Relaxed structures: In0.5625Ga0.4375As/In0.375Al0.625As0.875Sb0.125 on InP(001)

Each layer is strained to the substrate's lattice, and an alloy is one quasirandom cell.

A superlattice of the two layers (Al15As46Ga11In22Sb2), relaxed in r2SCAN:
96
Lattice="8.3226 0 0 0 8.3226 0 0 0 35.3246" pbc="T T T"
Ga 4.172 4.172 0.719
In 8.309 4.165 0.7
In 8.305 8.312 0.72
In 4.171 8.318 0.765
As 2.169 4.233 2.149
As 6.154 4.155 2.209
As 2.065 8.236 2.305
As 6.25 0.012 2.365
Ga 2.093 6.18 3.648
Ga 6.227 6.191 3.644
In 2.091 2.128 3.711
Ga 6.227 2.138 3.675
As 8.317 6.137 5.01
As 4.164 6.152 5.03
As 8.204 2.184 5.14
As 4.278 2.175 5.161
Ga 4.199 4.205 6.545
Ga 8.283 4.203 6.54
In 4.2 8.284 6.565
In 8.277 8.283 6.564
As 2.08 4.171 7.861
As 6.242 4.271 7.983
As 2.087 0.01 8.073
As 6.228 8.218 8.195
In 2.1 6.186 9.548
In 6.228 2.143 9.561
In 2.102 2.155 9.555
Ga 6.232 6.183 9.552
As 8.218 6.22 10.982
As 0.004 2.087 11.106
As 4.274 6.127 11.052
As 4.166 2.203 11.179
Ga 4.21 4.208 12.606
In 8.286 4.197 12.621
In 4.202 8.286 12.567
In 8.274 8.273 12.615
As 2.186 4.28 14.014
As 2.1 8.201 14.111
As 6.147 4.169 14.152
As 6.212 8.322 14.248
In 2.118 2.109 15.495
Ga 2.124 6.207 15.537
Ga 6.196 2.113 15.568
Ga 6.204 6.215 15.574
As 8.243 2.098 16.923
As 0.015 6.217 16.866
As 4.151 6.151 16.994
As 4.233 2.168 17.052
In 0.001 4.171 18.503
Al 4.169 4.168 18.479
In 0 8.307 18.462
In 4.162 8.308 18.51
As 2.199 4.151 19.982
As 6.131 4.169 19.963
As 2.07 0.011 20.095
As 6.255 8.322 20.07
Al 6.219 6.218 21.34
Al 2.114 2.112 21.421
Al 6.218 2.111 21.356
Al 2.115 6.213 21.378
As 8.293 2.184 22.711
As 8.302 6.135 22.653
As 4.204 2.081 22.817
As 4.196 6.242 22.759
Al 8.217 4.189 24.148
Al 4.261 4.19 24.165
Al 4.264 8.293 24.166
In 8.248 8.294 24.176
Sb 2.071 4.252 25.633
As 6.242 4.262 25.628
As 6.137 8.222 25.739
Sb 2.191 8.24 25.761
In 6.207 2.112 27.176
Al 6.211 6.208 27.18
In 2.108 2.129 27.374
Al 2.103 6.198 27.379
As 8.273 6.241 28.604
As 4.206 6.115 28.704
As 8.265 2.068 28.788
As 4.216 2.195 28.888
In 4.184 8.276 30.245
Al 4.189 4.197 30.286
In 8.292 4.201 30.271
In 8.293 8.27 30.299
As 2.175 4.185 31.737
As 6.143 4.182 31.788
As 2.107 8.304 31.845
As 6.209 8.309 31.892
Al 2.116 2.112 33.135
Al 6.205 2.112 33.168
Al 2.119 6.214 33.17
Al 6.207 6.216 33.183
As 0.007 2.083 34.443
As 8.319 6.234 34.444
As 4.152 2.168 34.579
As 4.17 6.158 34.581
